Relaxed structures from a DFT study of CH3CH2C adsorbed on Si-terminated C54-TiSi2(111)

They can include metastable forms and reference structures, such as a clean host or a free molecule. Learned potentials proposed many of the starting structures, and made any amorphous part.

A slab (C3H5Si48Ti24), relaxed in rev-vdW-DF2 with the first 30 atoms held:
80
Lattice="11.8869 0 0 -3.2621 11.4608 0 0 0 25" pbc="T T F"
Si 0.07 2.651 6
Si 6.014 2.651 6
Si 2.945 6.471 6
Si 8.889 6.471 6
Si -0.123 10.292 6
Si 5.82 10.292 6
Si 3.042 1.896 6.934
Si 8.986 1.896 6.934
Si -0.026 5.716 6.934
Si 5.917 5.716 6.934
Si 2.849 9.536 6.934
Si 8.792 9.536 6.934
Ti 5.072 0.384 7.256
Ti 11.016 0.384 7.256
Ti 2.004 4.204 7.256
Ti 7.947 4.204 7.256
Ti -1.065 8.024 7.256
Ti 4.879 8.024 7.256
Ti -0.968 3.448 8.19
Ti 4.975 3.448 8.19
Ti 1.907 7.269 8.19
Ti 7.85 7.269 8.19
Ti -1.162 11.089 8.19
Ti 4.782 11.089 8.19
Si 1.062 1.936 8.512
Si 7.005 1.936 8.512
Si 3.937 5.757 8.512
Si 9.88 5.757 8.512
Si 0.868 9.577 8.512
Si 6.812 9.577 8.512
Si 3.993 1.213 9.453
Si 9.943 1.206 9.458
Si 0.93 5.034 9.453
Si 6.881 5.022 9.451
Si -2.138 8.853 9.456
Si 3.823 8.851 9.46
Si 8.857 3.44 9.726
Si 2.913 3.459 9.725
Si 5.799 7.26 9.73
Si 8.666 11.091 9.723
Si -0.129 7.287 9.763
Si 2.739 11.093 9.751
Si -0.064 2.72 10.53
Si 5.894 2.681 10.539
Si 8.752 6.509 10.537
Si 5.704 10.336 10.538
Si 2.836 6.536 10.55
Si -0.241 10.382 10.598
Ti 1.957 1.219 11.068
Ti 7.94 1.176 11.138
Ti -1.087 5.014 11.118
Ti 4.875 4.981 11.091
Ti 7.747 8.827 11.135
Ti 1.82 8.814 11.215
Ti 4.911 0.429 11.9
Ti 10.914 0.443 11.897
Ti 7.8 4.25 11.891
Ti 1.886 4.291 11.91
Ti -1.243 8.068 11.925
Ti 4.751 8.093 11.892
Si 3.799 2.716 12.237
Si 9.776 2.745 12.249
Si 0.775 6.565 12.236
Si -2.218 10.405 12.235
Si 6.671 6.544 12.262
Si 3.618 10.391 12.314
Si 0.234 2.615 12.884
Si 6.135 2.597 12.899
Si 3.239 6.317 12.888
Si 9.007 6.392 12.9
Si 5.963 10.263 12.891
Si 0.156 10.05 12.974
C 0.617 8.196 13.179
H 2.08 7.789 14.74
C 1.019 8.102 14.674
H 0.202 6.124 15.09
H 0.994 9.104 15.147
H -0.915 7.459 15.447
C 0.142 7.151 15.485
H 0.463 7.131 16.538

A slab (C3H5Si48Ti24), relaxed in rev-vdW-DF2 with the first 30 atoms held:
80
Lattice="11.8869 0 0 -3.2621 11.4608 0 0 0 25" pbc="T T F"
Si 0.07 2.651 6
Si 6.014 2.651 6
Si 2.945 6.471 6
Si 8.889 6.471 6
Si -0.123 10.292 6
Si 5.82 10.292 6
Si 3.042 1.896 6.934
Si 8.986 1.896 6.934
Si -0.026 5.716 6.934
Si 5.917 5.716 6.934
Si 2.849 9.536 6.934
Si 8.792 9.536 6.934
Ti 5.072 0.384 7.256
Ti 11.016 0.384 7.256
Ti 2.004 4.204 7.256
Ti 7.947 4.204 7.256
Ti -1.065 8.024 7.256
Ti 4.879 8.024 7.256
Ti -0.968 3.448 8.19
Ti 4.975 3.448 8.19
Ti 1.907 7.269 8.19
Ti 7.85 7.269 8.19
Ti -1.162 11.089 8.19
Ti 4.782 11.089 8.19
Si 1.062 1.936 8.512
Si 7.005 1.936 8.512
Si 3.937 5.757 8.512
Si 9.88 5.757 8.512
Si 0.868 9.577 8.512
Si 6.812 9.577 8.512
Si 3.992 1.214 9.444
Si 9.952 1.203 9.449
Si 0.924 5.037 9.45
Si 6.87 5.018 9.461
Si -2.138 8.844 9.455
Si 3.804 8.854 9.458
Si 8.854 3.437 9.719
Si 2.908 3.458 9.707
Si -0.143 7.274 9.732
Si 5.794 7.267 9.729
Si 2.724 11.1 9.735
Si 8.673 11.087 9.725
Si -0.054 2.706 10.54
Si 2.819 6.53 10.539
Si 8.771 6.519 10.535
Si -0.244 10.339 10.53
Si 5.717 10.335 10.543
Si 5.851 2.692 10.648
Ti 1.975 1.176 11.076
Ti 7.962 1.176 11.092
Ti -1.078 5 11.116
Ti 4.855 5.018 11.1
Ti 1.806 8.827 11.142
Ti 7.751 8.814 11.126
Ti 10.887 0.438 11.89
Ti 4.948 0.461 11.945
Ti 1.87 4.255 11.879
Ti 7.839 4.252 11.895
Ti -1.212 8.074 11.898
Ti 4.746 8.078 11.904
Si 9.791 2.732 12.245
Si 3.655 10.389 12.226
Si 3.81 2.758 12.339
Si 6.688 6.541 12.254
Si 0.753 6.559 12.252
Si -2.312 10.386 12.264
Si 0.255 2.562 12.893
Si 3.097 6.4 12.893
Si 9.027 6.411 12.895
Si 0.018 10.219 12.878
Si 5.976 10.23 12.907
Si 6.411 2.579 13.042
C 4.838 1.801 13.617
H 3.396 1.224 15.09
C 4.436 1.601 15.067
H 2.077 11.095 15.32
H 4.427 2.568 15.602
C 5.35 0.622 15.807
H 6.392 0.982 15.807
H 5.033 0.498 16.853

A slab (C3H5Si48Ti24), relaxed in rev-vdW-DF2 with the first 30 atoms held:
80
Lattice="11.8869 0 0 -3.2621 11.4608 0 0 0 25" pbc="T T F"
Si 0.07 2.651 6
Si 6.014 2.651 6
Si 2.945 6.471 6
Si 8.889 6.471 6
Si -0.123 10.292 6
Si 5.82 10.292 6
Si 3.042 1.896 6.934
Si 8.986 1.896 6.934
Si -0.026 5.716 6.934
Si 5.917 5.716 6.934
Si 2.849 9.536 6.934
Si 8.792 9.536 6.934
Ti 5.072 0.384 7.256
Ti 11.016 0.384 7.256
Ti 2.004 4.204 7.256
Ti 7.947 4.204 7.256
Ti -1.065 8.024 7.256
Ti 4.879 8.024 7.256
Ti -0.968 3.448 8.19
Ti 4.975 3.448 8.19
Ti 1.907 7.269 8.19
Ti 7.85 7.269 8.19
Ti -1.162 11.089 8.19
Ti 4.782 11.089 8.19
Si 1.062 1.936 8.512
Si 7.005 1.936 8.512
Si 3.937 5.757 8.512
Si 9.88 5.757 8.512
Si 0.868 9.577 8.512
Si 6.812 9.577 8.512
Si 3.993 1.213 9.444
Si 9.952 1.203 9.45
Si 0.924 5.037 9.449
Si 6.87 5.018 9.461
Si -2.137 8.844 9.456
Si 3.804 8.854 9.458
Si 8.854 3.437 9.719
Si 2.907 3.458 9.705
Si -0.144 7.275 9.732
Si 5.794 7.266 9.728
Si 2.725 11.101 9.737
Si 8.673 11.087 9.725
Si -0.054 2.706 10.54
Si 2.818 6.529 10.538
Si 8.771 6.519 10.535
Si -0.243 10.339 10.531
Si 5.716 10.335 10.543
Si 5.853 2.692 10.65
Ti 1.975 1.176 11.076
Ti 7.961 1.175 11.094
Ti -1.078 4.999 11.116
Ti 4.855 5.019 11.098
Ti 1.807 8.826 11.143
Ti 7.751 8.814 11.126
Ti 10.888 0.437 11.89
Ti 4.948 0.461 11.948
Ti 1.869 4.255 11.878
Ti 7.839 4.251 11.895
Ti -1.212 8.074 11.899
Ti 4.746 8.078 11.903
Si 9.791 2.731 12.246
Si 3.655 10.389 12.233
Si 3.815 2.76 12.326
Si 6.687 6.541 12.255
Si 0.753 6.559 12.252
Si -2.311 10.386 12.264
Si 0.255 2.561 12.894
Si 3.096 6.4 12.892
Si 9.026 6.41 12.895
Si 0.019 10.219 12.88
Si 5.977 10.229 12.906
Si 6.407 2.585 13.046
C 4.834 1.804 13.619
H 3.368 1.216 15.059
C 4.389 1.64 15.06
H 3.747 3.69 15.421
H 5.027 0.882 15.55
C 4.403 2.933 15.88
H 5.418 3.358 15.932
H 4.055 2.754 16.908

A slab (C3H5Si48Ti24), relaxed in rev-vdW-DF2 with the first 30 atoms held:
80
Lattice="11.8869 0 0 -3.2621 11.4608 0 0 0 25" pbc="T T F"
Si 0.07 2.651 6
Si 6.014 2.651 6
Si 2.945 6.471 6
Si 8.889 6.471 6
Si -0.123 10.292 6
Si 5.82 10.292 6
Si 3.042 1.896 6.934
Si 8.986 1.896 6.934
Si -0.026 5.716 6.934
Si 5.917 5.716 6.934
Si 2.849 9.536 6.934
Si 8.792 9.536 6.934
Ti 5.072 0.384 7.256
Ti 11.016 0.384 7.256
Ti 2.004 4.204 7.256
Ti 7.947 4.204 7.256
Ti -1.065 8.024 7.256
Ti 4.879 8.024 7.256
Ti -0.968 3.448 8.19
Ti 4.975 3.448 8.19
Ti 1.907 7.269 8.19
Ti 7.85 7.269 8.19
Ti -1.162 11.089 8.19
Ti 4.782 11.089 8.19
Si 1.062 1.936 8.512
Si 7.005 1.936 8.512
Si 3.937 5.757 8.512
Si 9.88 5.757 8.512
Si 0.868 9.577 8.512
Si 6.812 9.577 8.512
Si 4.006 1.201 9.451
Si 9.945 1.215 9.455
Si 0.945 5.029 9.461
Si 6.877 5.035 9.458
Si 3.807 8.845 9.458
Si -2.146 8.851 9.452
Si 2.926 3.44 9.73
Si -0.139 7.268 9.749
Si 5.793 7.269 9.722
Si 2.721 11.08 9.726
Si 8.663 11.098 9.726
Si 8.882 3.466 9.757
Si 5.875 2.687 10.54
Si 2.829 6.516 10.538
Si -0.246 10.318 10.538
Si 5.688 10.359 10.529
Si -0.03 2.716 10.552
Si 8.774 6.555 10.621
Ti 2.005 1.159 11.093
Ti 7.923 1.192 11.116
Ti 4.871 5.008 11.132
Ti 1.801 8.815 11.136
Ti 7.707 8.856 11.062
Ti -1.049 4.99 11.21
Ti 4.926 0.424 11.891
Ti 10.894 0.472 11.91
Ti 7.764 4.24 11.916
Ti 1.881 4.264 11.896
Ti -1.23 8.068 11.9
Ti 4.783 8.077 11.898
Si 9.79 2.757 12.207
Si 6.817 6.583 12.243
Si -2.341 10.357 12.239
Si 3.642 10.379 12.246
Si 3.805 2.721 12.261
Si 0.749 6.57 12.298
Si 0.35 2.5 12.896
Si 6.141 2.558 12.905
Si 3.091 6.435 12.892
Si -0.003 10.233 12.898
Si 5.988 10.249 12.883
Si 9.204 6.2 12.997
C 9.589 4.353 13.221
C 9.809 4.074 14.74
H 10.036 3.003 14.89
H -0.017 4.764 14.914
H 8.846 4.239 15.256
C -0.986 4.906 15.415
H -1.219 5.982 15.388
H -0.878 4.609 16.469

A slab (C3H5Si48Ti24), relaxed in rev-vdW-DF2 with the first 30 atoms held:
80
Lattice="11.8869 0 0 -3.2621 11.4608 0 0 0 25" pbc="T T F"
Si 0.07 2.651 6
Si 6.014 2.651 6
Si 2.945 6.471 6
Si 8.889 6.471 6
Si -0.123 10.292 6
Si 5.82 10.292 6
Si 3.042 1.896 6.934
Si 8.986 1.896 6.934
Si -0.026 5.716 6.934
Si 5.917 5.716 6.934
Si 2.849 9.536 6.934
Si 8.792 9.536 6.934
Ti 5.072 0.384 7.256
Ti 11.016 0.384 7.256
Ti 2.004 4.204 7.256
Ti 7.947 4.204 7.256
Ti -1.065 8.024 7.256
Ti 4.879 8.024 7.256
Ti -0.968 3.448 8.19
Ti 4.975 3.448 8.19
Ti 1.907 7.269 8.19
Ti 7.85 7.269 8.19
Ti -1.162 11.089 8.19
Ti 4.782 11.089 8.19
Si 1.062 1.936 8.512
Si 7.005 1.936 8.512
Si 3.937 5.757 8.512
Si 9.88 5.757 8.512
Si 0.868 9.577 8.512
Si 6.812 9.577 8.512
Si 3.993 1.212 9.444
Si 9.953 1.202 9.45
Si 0.924 5.036 9.448
Si 6.871 5.016 9.461
Si -2.137 8.843 9.455
Si 3.804 8.853 9.458
Si 8.855 3.435 9.719
Si 2.908 3.456 9.705
Si -0.143 7.274 9.731
Si 5.794 7.266 9.727
Si 2.725 11.1 9.736
Si 8.674 11.085 9.725
Si -0.054 2.703 10.541
Si 2.817 6.527 10.538
Si 8.771 6.516 10.536
Si -0.242 10.337 10.531
Si 5.716 10.332 10.544
Si 5.854 2.69 10.649
Ti 1.975 1.173 11.076
Ti 7.962 1.172 11.092
Ti -1.077 4.996 11.115
Ti 4.855 5.016 11.095
Ti 1.807 8.824 11.143
Ti 7.751 8.81 11.124
Ti 10.888 0.433 11.89
Ti 4.948 0.458 11.948
Ti 7.839 4.247 11.896
Ti 1.868 4.251 11.878
Ti -1.212 8.07 11.898
Ti 4.746 8.073 11.903
Si 9.792 2.727 12.245
Si 3.655 10.386 12.231
Si 3.818 2.759 12.324
Si 6.687 6.536 12.253
Si 0.753 6.555 12.251
Si -2.31 10.382 12.263
Si 0.256 2.555 12.894
Si 3.096 6.396 12.892
Si 9.026 6.405 12.895
Si 0.02 10.213 12.88
Si 5.978 10.224 12.907
Si 6.409 2.575 13.046
C 4.833 1.799 13.618
H 3.356 1.223 15.052
C 4.38 1.641 15.058
H 3.744 3.693 15.409
H 5.012 0.882 15.553
C 4.396 2.937 15.873
H 5.412 3.359 15.926
H 4.044 2.764 16.901
